Relaxed structures from a DFT study of a vacancy of O at the head-to-tail 90° domain wall on (011) in polar orthorhombic (Pca21) HfO2

They can include metastable forms and reference structures, such as a clean host or a free molecule. Learned potentials proposed many of the starting structures, and made any amorphous part.

The defect with the wall at one place (Hf88O175), relaxed in r2SCAN+rVV10:
263
Lattice="7.1141 5.2312 0 0 10.4624 0 3.5564 -0.0795 39.3342" pbc="T T T"
O 1.454 3.366 0.293
O 1.453 8.597 0.293
O 4.875 3.719 0.762
O 1.611 6.05 0.809
O 4.875 8.951 0.762
O 1.611 11.281 0.809
Hf 6.693 7.947 0.856
Hf 6.693 13.178 0.856
Hf 3.175 2.46 0.952
O 5.047 6.356 0.997
Hf 3.175 7.692 0.952
O 5.046 11.587 0.996
O 6.792 9.68 2.123
O 6.792 14.911 2.123
O 2.961 4.054 2.497
O 2.961 9.285 2.497
Hf 4.844 5.034 2.617
O 7.164 7.092 2.612
Hf 4.844 10.265 2.617
O 7.164 12.323 2.612
Hf 1.338 5.392 2.768
O 3.199 6.651 2.766
Hf 1.338 10.623 2.768
O 3.199 11.883 2.766
O 4.963 8.535 3.864
O 4.963 13.766 3.864
O 1.155 3.798 4.337
O 5.435 5.915 4.348
O 1.155 9.029 4.337
O 5.435 11.146 4.348
Hf 3.007 2.767 4.408
Hf 3.007 7.998 4.408
O 1.425 1.199 4.615
O 1.425 6.43 4.615
Hf 6.659 7.667 4.557
Hf 6.659 12.899 4.557
O 3.181 4.51 5.626
O 3.181 9.741 5.626
O 3.667 7.136 6.118
O 6.463 9.238 6.123
O 3.667 12.367 6.119
O 6.463 14.469 6.122
Hf 1.206 5.046 6.197
Hf 1.207 10.278 6.197
Hf 4.869 5.382 6.323
Hf 4.869 10.613 6.323
O 6.735 6.612 6.402
O 6.735 11.843 6.402
O 1.385 3.303 7.417
O 1.385 8.534 7.417
O 4.675 3.813 7.896
O 1.886 5.909 7.899
O 4.675 9.044 7.896
O 1.886 11.14 7.899
Hf 6.521 7.994 7.983
Hf 6.521 13.225 7.983
Hf 3.08 2.44 8.106
Hf 3.08 7.671 8.106
O 4.94 6.434 8.182
O 4.94 11.665 8.183
O 6.707 4.487 9.245
O 6.707 9.718 9.245
O 2.897 4.006 9.677
O 7.203 7.114 9.678
O 2.897 9.237 9.677
O 7.203 12.345 9.678
Hf 4.725 5.06 9.765
Hf 4.725 10.291 9.765
Hf 1.303 5.365 9.89
Hf 1.303 10.597 9.89
O 3.13 6.626 9.957
O 3.13 11.857 9.957
O 4.894 3.337 11.024
O 4.895 8.568 11.024
O 1.193 3.771 11.466
O 5.313 5.977 11.458
O 1.193 9.002 11.465
O 5.313 11.208 11.458
Hf 2.97 2.713 11.578
Hf 6.627 7.712 11.647
Hf 2.97 7.944 11.578
Hf 6.627 12.943 11.646
O 1.357 1.149 11.751
O 1.357 6.38 11.75
O 3.16 4.371 13.041
O 3.16 9.602 13.04
O 6.494 4.099 13.095
O 6.494 9.33 13.095
O 3.512 1.781 13.305
O 3.512 7.012 13.304
Hf 8.269 10.281 13.363
Hf 8.269 15.512 13.363
Hf 4.888 5.359 13.463
O 6.591 6.714 13.453
Hf 4.889 10.59 13.463
O 6.591 11.945 13.453
O 1.366 3.33 14.628
O 1.366 8.561 14.628
O 5.059 3.689 15.095
O 8.313 6.011 15.146
O 5.059 8.92 15.096
O 8.313 11.243 15.145
Hf 3.242 2.685 15.19
Hf 3.242 7.916 15.19
O 4.886 6.324 15.331
Hf 6.758 7.658 15.289
O 4.886 11.556 15.332
Hf 6.758 12.889 15.288
O 3.137 4.417 16.457
O 3.137 9.649 16.457
O 6.967 4.018 16.833
O 6.967 9.25 16.834
O 2.759 1.829 16.945
O 2.759 7.061 16.945
Hf 5.084 5.001 16.952
Hf 5.084 10.232 16.953
Hf 8.589 5.358 17.104
O 6.726 6.617 17.102
Hf 8.589 10.589 17.103
O 6.727 11.849 17.102
O 4.96 3.268 18.195
O 4.959 8.5 18.196
O 4.482 5.88 18.681
Hf 6.915 7.967 18.743
O 8.768 8.999 18.673
O 4.484 11.111 18.683
Hf 6.916 13.198 18.743
O 8.768 14.229 18.673
Hf 3.263 2.401 18.888
Hf 3.262 7.635 18.891
O 8.495 6.399 18.951
O 8.495 11.63 18.951
O 6.736 4.483 19.953
O 6.735 9.713 19.958
O 3.458 3.969 20.454
Hf 8.709 5.013 20.536
O 6.241 7.106 20.453
O 3.458 9.202 20.457
Hf 8.712 10.241 20.531
O 6.242 12.338 20.453
O 3.178 1.346 20.734
Hf 5.046 5.352 20.654
O 3.18 6.578 20.736
Hf 5.046 10.581 20.661
O 8.522 8.493 21.735
O 8.523 13.723 21.734
O 5.251 3.788 22.23
O 8.016 5.87 22.238
O 5.246 9.019 22.243
O 8.014 11.104 22.232
Hf 3.393 2.737 22.308
Hf 3.393 7.97 22.314
Hf 6.828 7.63 22.439
Hf 6.829 12.86 22.434
O 4.967 6.402 22.517
O 4.962 11.639 22.517
O 3.195 4.489 23.507
O 3.199 9.725 23.512
O 2.681 1.878 24.005
O 7.034 3.954 24.018
O 2.685 7.107 24.01
O 7.024 9.195 24.017
Hf 5.186 5.011 24.084
Hf 5.168 10.265 24.115
Hf 8.623 5.345 24.229
Hf 8.613 10.574 24.209
O 6.747 6.58 24.297
O 6.734 11.792 24.295
O 4.966 3.224 25.268
O 4.963 8.537 25.31
O 4.475 5.874 25.78
O 8.819 9.011 25.785
O 8.809 14.232 25.796
Hf 6.963 7.969 25.87
Hf 6.941 13.168 25.873
Hf 3.282 2.385 25.971
Hf 3.277 7.624 25.993
O 8.52 6.405 26.08
O 8.534 11.624 26.069
O 6.754 4.477 27.053
O 6.768 9.725 27.052
O 3.495 3.956 27.565
Hf 8.752 4.996 27.631
O 6.248 7.106 27.565
O 3.492 9.186 27.567
Hf 8.755 10.236 27.644
O 6.247 12.326 27.577
O 3.255 1.333 27.799
Hf 5.07 5.345 27.767
O 3.207 6.569 27.848
Hf 5.077 10.574 27.763
O 8.551 8.471 28.821
O 8.545 13.709 28.835
O 5.28 3.776 29.344
O 8.061 5.866 29.333
O 5.279 9.001 29.35
O 8.043 11.09 29.345
Hf 3.428 2.72 29.411
Hf 3.423 7.957 29.424
Hf 6.86 7.618 29.545
O 4.997 6.391 29.627
O 4.986 11.628 29.636
Hf 6.857 12.848 29.555
O 3.221 4.471 30.611
O 3.222 9.706 30.618
O 7.062 3.952 31.125
O 9.828 7.098 31.117
O 7.065 9.18 31.124
O 9.834 12.324 31.121
Hf 5.206 5.003 31.2
Hf 5.209 10.234 31.2
Hf 8.646 5.341 31.323
Hf 8.647 10.568 31.326
O 6.785 6.563 31.403
O 6.784 11.793 31.411
O 5.013 3.254 32.409
O 5.013 8.485 32.409
O 4.506 5.862 32.899
O 8.84 9.004 32.899
O 4.505 11.093 32.898
O 8.84 14.235 32.898
Hf 6.994 7.947 32.982
Hf 6.994 13.18 32.985
Hf 3.316 2.394 33.103
Hf 3.317 7.626 33.107
O 8.569 6.39 33.185
O 8.571 11.622 33.187
O 6.8 4.444 34.24
O 6.799 9.675 34.238
O 3.496 3.959 34.678
O 6.299 7.071 34.676
O 3.496 9.19 34.679
O 6.299 12.302 34.677
Hf 8.782 5.015 34.766
Hf 8.782 10.245 34.766
Hf 5.088 5.32 34.889
Hf 5.089 10.552 34.888
O 3.26 1.348 34.956
O 3.261 6.579 34.959
O 8.606 8.521 36.02
O 8.606 13.752 36.02
O 5.195 3.726 36.466
O 8.184 5.93 36.458
O 5.195 8.957 36.465
O 8.183 11.161 36.458
Hf 3.417 2.667 36.577
Hf 6.873 7.666 36.646
Hf 3.417 7.899 36.578
Hf 6.874 12.897 36.646
O 5.028 11.567 36.749
O 5.029 6.336 36.75
O 10.336 9.56 38.034
O 10.336 14.791 38.034
O 7.003 4.052 38.096
O 7.003 9.283 38.096
O 9.979 6.969 38.303
O 9.979 12.2 38.303
Hf 5.227 5.004 38.362
Hf 5.227 10.236 38.361
Hf 8.607 5.313 38.462
O 6.902 6.666 38.453
Hf 8.607 10.544 38.462
O 6.902 11.897 38.453

The defect with the wall at one place (Hf88O175), relaxed in r2SCAN+rVV10:
263
Lattice="7.1141 5.2312 0 0 10.4624 0 3.5564 -0.0795 39.3342" pbc="T T T"
O 1.427 3.366 0.305
O 1.427 8.598 0.305
O 4.848 3.725 0.771
O 1.591 6.048 0.821
O 4.848 8.957 0.771
O 1.592 11.28 0.821
Hf 6.665 7.952 0.866
Hf 6.665 13.182 0.866
Hf 3.149 2.462 0.964
O 5.021 6.361 1.008
Hf 3.149 7.694 0.964
O 5.021 11.592 1.008
O 6.77 9.685 2.134
O 6.77 14.915 2.133
O 2.94 4.055 2.509
O 2.94 9.286 2.51
Hf 4.823 5.037 2.628
O 7.148 7.098 2.622
Hf 4.823 10.268 2.629
O 7.147 12.328 2.621
Hf 1.318 5.394 2.781
O 3.18 6.653 2.778
Hf 1.317 10.626 2.78
O 3.18 11.885 2.778
O 4.947 8.536 3.872
O 4.947 13.767 3.871
O 1.139 3.803 4.349
O 1.139 9.035 4.349
Hf 2.991 2.771 4.419
O 5.425 5.916 4.357
Hf 2.992 8.003 4.42
O 5.422 11.147 4.36
O 1.412 1.203 4.627
O 1.413 6.435 4.627
Hf 6.645 7.671 4.567
Hf 6.644 12.9 4.565
O 3.171 4.519 5.63
O 3.172 9.749 5.634
O 3.666 7.143 6.13
O 6.45 9.239 6.133
O 3.665 12.374 6.13
O 6.449 14.468 6.131
Hf 1.198 5.049 6.212
Hf 1.195 10.278 6.207
Hf 4.86 5.388 6.33
Hf 4.862 10.617 6.338
O 6.728 6.614 6.412
O 6.729 11.845 6.41
O 1.385 3.297 7.411
O 1.385 8.53 7.411
O 4.656 3.824 7.907
O 1.891 5.907 7.915
O 4.662 9.055 7.919
O 1.893 11.141 7.909
Hf 6.514 8.006 7.99
Hf 6.513 13.236 7.984
Hf 3.079 2.434 8.111
Hf 3.079 7.667 8.116
O 4.94 6.438 8.193
O 4.944 11.675 8.193
O 6.712 4.525 9.184
O 6.708 9.761 9.189
O 2.873 3.991 9.695
O 7.222 7.143 9.687
O 2.883 9.232 9.693
O 7.226 12.377 9.682
Hf 4.721 5.048 9.761
Hf 4.739 10.301 9.793
Hf 1.283 5.381 9.907
Hf 1.295 10.611 9.886
O 3.161 6.617 9.974
O 3.173 11.829 9.971
O 4.941 3.262 10.945
O 4.944 8.574 10.988
Hf 2.967 2.743 11.55
O 1.098 3.806 11.473
O 5.432 5.91 11.457
Hf 2.944 8.005 11.547
O 1.088 9.047 11.461
Hf 6.625 12.884 11.647
O 1.373 1.198 11.745
Hf 6.631 7.661 11.671
O 1.387 6.442 11.757
O 3.153 4.514 12.73
O 3.139 9.761 12.728
O 6.412 3.993 13.242
O 3.658 7.142 13.243
O 6.415 9.223 13.245
O 3.66 1.901 13.255
Hf 8.269 10.265 13.308
Hf 8.266 15.503 13.321
Hf 4.837 5.381 13.444
Hf 4.83 10.611 13.439
O 6.7 6.606 13.525
O 6.652 11.832 13.476
O 1.361 3.283 14.512
O 1.356 8.508 14.499
O 1.864 0.664 15.022
O 4.627 3.812 15.021
O 1.845 5.903 15.01
O 4.628 9.038 15.027
Hf 6.484 7.994 15.102
Hf 6.479 13.219 15.087
Hf 3.05 2.423 15.232
Hf 3.047 7.654 15.222
O 4.91 6.427 15.304
O 4.92 11.664 15.313
O 6.686 4.508 16.289
O 6.685 9.743 16.296
O 2.845 3.989 16.802
O 7.188 7.13 16.799
O 2.842 9.217 16.801
O 7.192 12.366 16.794
Hf 4.701 5.04 16.877
Hf 4.698 10.27 16.877
Hf 8.374 5.373 17.003
Hf 8.375 10.609 17
O 3.123 1.368 17.087
O 3.122 6.599 17.08
O 4.894 3.291 18.086
O 4.894 8.521 18.086
O 5.401 5.899 18.576
O 8.18 9.041 18.575
O 5.402 11.13 18.575
O 8.181 14.272 18.576
Hf 2.912 2.755 18.662
Hf 2.913 7.984 18.659
Hf 6.59 7.663 18.785
Hf 6.59 12.893 18.78
O 8.45 6.428 18.865
O 8.451 11.659 18.862
O 3.107 4.481 19.917
O 3.107 9.712 19.915
O 3.607 1.877 20.354
O 6.41 3.996 20.355
Hf 8.238 5.051 20.443
O 3.607 7.108 20.354
O 6.41 9.227 20.356
Hf 8.238 10.283 20.442
Hf 4.817 5.357 20.567
O 6.645 6.616 20.636
Hf 4.817 10.589 20.565
O 6.646 11.847 20.634
O 8.414 8.558 21.698
O 8.414 13.789 21.698
O 4.711 3.764 22.143
O 8.838 5.966 22.134
O 4.71 8.995 22.143
O 8.838 11.197 22.134
Hf 3.032 2.472 22.324
Hf 3.032 7.702 22.323
Hf 6.488 7.936 22.255
Hf 6.489 13.167 22.254
O 4.878 6.373 22.427
O 4.878 11.604 22.427
O 6.684 4.365 23.711
O 6.684 9.597 23.711
O 2.903 4.087 23.776
O 2.903 9.318 23.776
Hf 4.679 5.041 24.039
O 7.041 7.005 23.979
Hf 4.679 10.273 24.039
O 7.041 12.237 23.979
O 3.005 1.471 24.13
Hf 8.413 5.349 24.139
O 3.004 6.702 24.13
Hf 8.413 10.58 24.139
O 4.896 3.324 25.305
O 4.896 8.555 25.304
O 4.739 6.008 25.82
O 8.587 8.907 25.774
O 4.739 11.239 25.82
O 8.587 14.138 25.774
Hf 6.77 7.903 25.867
Hf 6.77 13.134 25.867
Hf 3.174 2.418 25.963
O 8.417 6.312 26.007
Hf 3.174 7.65 25.963
O 8.417 11.544 26.007
O 6.67 4.405 27.135
O 6.67 9.636 27.135
O 3.388 4.012 27.508
O 3.388 9.243 27.508
Hf 8.618 4.991 27.628
O 6.3 7.048 27.624
Hf 8.618 10.222 27.628
O 6.3 12.28 27.624
O 3.15 1.378 27.776
Hf 5.011 5.349 27.779
O 3.15 6.609 27.776
Hf 5.011 10.58 27.779
O 8.5 8.492 28.876
O 8.5 13.723 28.876
O 5.194 3.755 29.348
O 5.194 8.986 29.348
Hf 3.342 2.724 29.419
O 8.029 5.872 29.36
Hf 3.342 7.955 29.419
O 8.029 11.103 29.36
O 4.924 6.387 29.626
Hf 6.804 7.625 29.568
O 4.924 11.618 29.626
Hf 6.804 12.856 29.568
O 3.168 4.467 30.638
O 3.168 9.698 30.638
O 7 3.964 31.134
O 9.796 7.092 31.129
O 7 9.195 31.134
O 9.796 12.323 31.129
Hf 5.142 5.003 31.208
Hf 5.142 10.235 31.208
Hf 8.594 5.339 31.334
Hf 8.594 10.57 31.334
O 6.728 6.569 31.413
O 6.728 11.8 31.413
O 4.964 3.26 32.428
O 4.964 8.491 32.428
O 4.463 5.867 32.91
O 8.788 9.001 32.907
O 4.463 11.098 32.91
O 8.788 14.233 32.908
Hf 6.942 7.951 32.994
Hf 6.942 13.182 32.994
Hf 3.268 2.397 33.116
Hf 3.268 7.628 33.116
O 8.523 6.391 33.193
O 8.523 11.622 33.193
O 6.756 4.443 34.256
O 6.756 9.674 34.256
O 3.452 3.963 34.688
O 6.261 7.07 34.688
O 3.452 9.194 34.688
O 6.261 12.301 34.688
Hf 8.738 5.017 34.776
Hf 8.738 10.248 34.776
Hf 5.046 5.322 34.9
Hf 5.046 10.553 34.9
O 3.219 1.351 34.968
O 3.219 6.583 34.968
O 8.568 8.525 36.034
O 8.568 13.756 36.034
O 5.156 3.727 36.476
O 8.151 5.934 36.469
O 5.156 8.958 36.476
O 8.151 11.165 36.469
Hf 3.379 2.67 36.588
Hf 3.379 7.901 36.588
Hf 6.836 7.668 36.657
Hf 6.836 12.899 36.657
O 4.992 6.336 36.761
O 4.992 11.568 36.761
O 6.97 4.055 38.105
O 6.969 9.286 38.105
O 10.303 9.56 38.05
O 10.303 14.791 38.05
O 9.95 6.97 38.315
O 9.95 12.201 38.315
Hf 5.195 5.006 38.373
Hf 5.195 10.237 38.373
Hf 8.575 5.315 38.474
O 6.872 6.67 38.463
Hf 8.575 10.547 38.474
O 6.872 11.901 38.463

The defect with the wall at one place (Hf88O175), relaxed in r2SCAN+rVV10:
263
Lattice="7.1141 5.2312 0 0 10.4624 0 3.5564 -0.0795 39.3342" pbc="T T T"
O 1.436 3.369 0.297
O 1.436 8.601 0.297
O 4.859 3.722 0.766
O 1.595 6.052 0.812
O 4.859 8.954 0.766
O 1.596 11.283 0.812
Hf 6.676 7.949 0.859
Hf 6.676 13.18 0.859
Hf 3.158 2.464 0.955
O 5.03 6.358 0.999
Hf 3.158 7.695 0.955
O 5.03 11.589 0.999
O 6.778 9.682 2.128
O 6.778 14.913 2.128
O 2.948 4.056 2.502
O 2.947 9.287 2.502
Hf 4.831 5.036 2.62
O 7.152 7.095 2.616
Hf 4.831 10.267 2.62
O 7.152 12.326 2.616
Hf 1.325 5.394 2.771
O 3.186 6.654 2.769
Hf 1.325 10.625 2.771
O 3.186 11.886 2.769
O 4.952 8.535 3.867
O 4.952 13.767 3.867
O 1.144 3.8 4.342
O 1.144 9.031 4.343
Hf 2.997 2.769 4.412
O 5.425 5.915 4.353
Hf 2.997 8 4.412
O 5.425 11.146 4.352
O 1.416 1.2 4.62
O 1.416 6.431 4.62
Hf 6.648 7.668 4.56
Hf 6.648 12.899 4.56
O 3.174 4.514 5.628
O 3.174 9.745 5.628
O 3.665 7.139 6.123
O 6.452 9.235 6.126
O 3.665 12.37 6.123
O 6.452 14.466 6.126
Hf 1.198 5.044 6.202
Hf 1.198 10.275 6.202
Hf 4.863 5.384 6.326
Hf 4.863 10.615 6.326
O 6.731 6.611 6.406
O 6.73 11.842 6.406
O 1.386 3.294 7.408
O 1.385 8.526 7.408
O 4.66 3.818 7.907
O 1.89 5.906 7.906
O 4.66 9.049 7.906
O 1.891 11.137 7.906
Hf 6.516 8 7.985
Hf 6.516 13.231 7.986
Hf 3.079 2.432 8.108
Hf 3.079 7.663 8.108
O 4.939 6.437 8.186
O 4.939 11.668 8.186
O 6.713 4.521 9.185
O 6.713 9.752 9.184
O 2.874 3.997 9.691
O 7.214 7.138 9.686
O 2.876 9.228 9.69
O 7.213 12.369 9.687
Hf 4.729 5.05 9.765
Hf 4.729 10.281 9.764
Hf 1.291 5.384 9.889
Hf 1.293 10.613 9.888
O 3.151 6.611 9.969
O 3.153 11.843 9.97
O 4.923 3.3 10.973
O 4.924 8.53 10.971
Hf 2.94 2.765 11.546
O 1.091 3.819 11.468
O 5.422 5.909 11.467
Hf 2.943 7.993 11.548
O 1.094 9.045 11.462
O 5.428 11.139 11.466
O 1.364 1.203 11.749
Hf 6.617 7.667 11.669
Hf 6.617 12.9 11.672
O 1.364 6.435 11.752
O 3.132 4.495 12.797
O 3.136 9.727 12.784
O 3.634 1.89 13.241
O 6.435 4.004 13.245
O 6.43 9.236 13.248
O 3.629 7.121 13.251
Hf 8.265 10.291 13.333
Hf 8.269 15.517 13.326
Hf 4.841 5.365 13.46
O 6.675 6.621 13.523
Hf 4.838 10.603 13.454
O 6.675 11.853 13.529
O 1.321 3.334 14.582
O 1.33 8.559 14.582
O 1.773 0.723 15.016
O 4.716 3.777 15.024
O 1.767 5.964 15.037
O 4.708 9.014 15.03
Hf 6.496 7.953 15.125
Hf 6.501 13.191 15.137
Hf 3.05 2.475 15.214
Hf 3.053 7.689 15.223
O 4.905 6.387 15.318
O 4.9 11.617 15.321
O 6.677 4.393 16.582
O 6.684 9.611 16.602
O 2.921 4.081 16.675
O 2.903 9.283 16.701
O 7.097 7.033 16.828
O 7.082 12.264 16.848
Hf 4.675 10.275 16.919
O 3.024 1.458 17.018
Hf 4.673 5.073 16.958
Hf 8.411 5.351 17.02
Hf 8.419 10.574 17.033
O 3.097 6.648 17.054
O 4.888 3.376 18.216
O 4.892 8.52 18.174
O 8.583 8.921 18.643
Hf 6.758 7.896 18.726
O 4.79 11.263 18.683
Hf 6.751 13.132 18.749
O 8.55 14.152 18.655
Hf 3.156 2.441 18.836
Hf 3.144 7.69 18.835
O 8.418 6.324 18.883
O 8.397 11.556 18.88
O 6.655 4.42 20.008
O 6.659 9.631 20.011
O 3.361 4.027 20.387
O 3.375 9.271 20.37
Hf 8.602 5.002 20.504
O 6.25 7.046 20.471
Hf 8.597 10.228 20.499
O 6.3 12.284 20.508
O 3.153 1.396 20.636
Hf 4.987 5.369 20.592
O 3.161 6.638 20.62
Hf 5.005 10.592 20.652
O 8.476 8.49 21.736
O 8.488 13.729 21.739
O 5.175 3.751 22.22
O 8.014 5.885 22.227
O 5.176 8.992 22.213
O 8.027 11.114 22.231
Hf 3.326 2.735 22.289
Hf 3.329 7.958 22.288
Hf 6.777 7.625 22.43
Hf 6.789 12.866 22.446
O 4.901 6.388 22.482
O 4.909 11.62 22.499
O 3.146 4.474 23.505
O 3.149 9.707 23.501
O 2.661 1.869 24
O 6.989 3.968 24
O 2.66 7.101 23.998
O 6.986 9.195 23.995
Hf 5.123 5.005 24.062
Hf 5.124 10.236 24.079
Hf 8.576 5.349 24.203
Hf 8.574 10.577 24.205
O 6.705 6.574 24.275
O 6.709 11.803 24.285
O 4.941 3.257 25.282
O 4.939 8.487 25.28
O 4.434 5.866 25.776
O 8.779 9.012 25.782
O 4.433 11.098 25.781
O 8.781 14.245 25.781
Hf 6.922 7.962 25.858
Hf 6.923 13.197 25.862
Hf 3.248 2.395 25.981
Hf 3.247 7.622 25.982
O 8.498 6.399 26.061
O 8.5 11.631 26.063
O 6.728 4.486 27.058
O 6.726 9.717 27.054
O 3.454 3.957 27.562
Hf 8.714 5.009 27.638
O 6.222 7.103 27.559
O 3.456 9.187 27.563
Hf 8.712 10.24 27.639
O 6.223 12.333 27.561
O 3.173 1.341 27.843
Hf 5.034 5.347 27.759
O 3.173 6.571 27.844
Hf 5.034 10.578 27.763
O 8.513 8.486 28.835
O 8.514 13.717 28.835
O 5.243 3.783 29.341
O 8.011 5.868 29.34
O 5.245 9.014 29.342
O 8.009 11.099 29.34
Hf 3.387 2.73 29.419
Hf 3.388 7.961 29.419
Hf 6.822 7.624 29.543
Hf 6.822 12.856 29.544
O 4.962 6.399 29.623
O 4.962 11.63 29.624
O 3.188 4.482 30.616
O 3.189 9.713 30.616
O 7.028 3.959 31.125
O 9.801 7.101 31.121
O 7.028 9.189 31.125
O 9.801 12.332 31.12
Hf 5.174 5.011 31.198
Hf 5.175 10.243 31.199
Hf 8.612 5.346 31.323
Hf 8.611 10.577 31.323
O 6.75 6.572 31.405
O 6.751 11.804 31.406
O 4.981 3.262 32.408
O 4.981 8.493 32.409
O 4.479 5.87 32.899
O 8.81 9.01 32.899
O 4.479 11.101 32.9
O 8.81 14.241 32.899
Hf 6.963 7.955 32.982
Hf 6.963 13.186 32.982
Hf 3.287 2.4 33.106
Hf 3.287 7.631 33.106
O 8.54 6.396 33.186
O 8.54 11.628 33.187
O 6.772 4.449 34.241
O 6.772 9.681 34.241
O 3.47 3.965 34.68
O 6.273 7.077 34.678
O 3.47 9.196 34.68
O 6.273 12.308 34.678
Hf 8.755 5.02 34.766
Hf 8.755 10.251 34.766
Hf 5.062 5.327 34.889
Hf 5.062 10.558 34.89
O 3.234 1.354 34.959
O 3.234 6.585 34.959
O 8.582 8.527 36.023
O 8.582 13.758 36.023
O 5.172 3.732 36.468
O 8.16 5.935 36.459
O 5.172 8.963 36.468
O 8.16 11.166 36.459
Hf 3.394 2.673 36.579
Hf 6.85 7.67 36.648
Hf 3.394 7.905 36.579
Hf 6.85 12.902 36.648
O 5.005 6.341 36.752
O 5.005 11.572 36.752
O 10.316 9.564 38.038
O 10.316 14.795 38.038
O 6.982 4.055 38.101
O 6.982 9.286 38.101
O 9.959 6.974 38.305
O 9.959 12.205 38.305
Hf 5.207 5.009 38.364
Hf 5.207 10.24 38.364
Hf 8.587 5.317 38.463
O 6.882 6.67 38.455
Hf 8.587 10.548 38.463
O 6.882 11.901 38.455
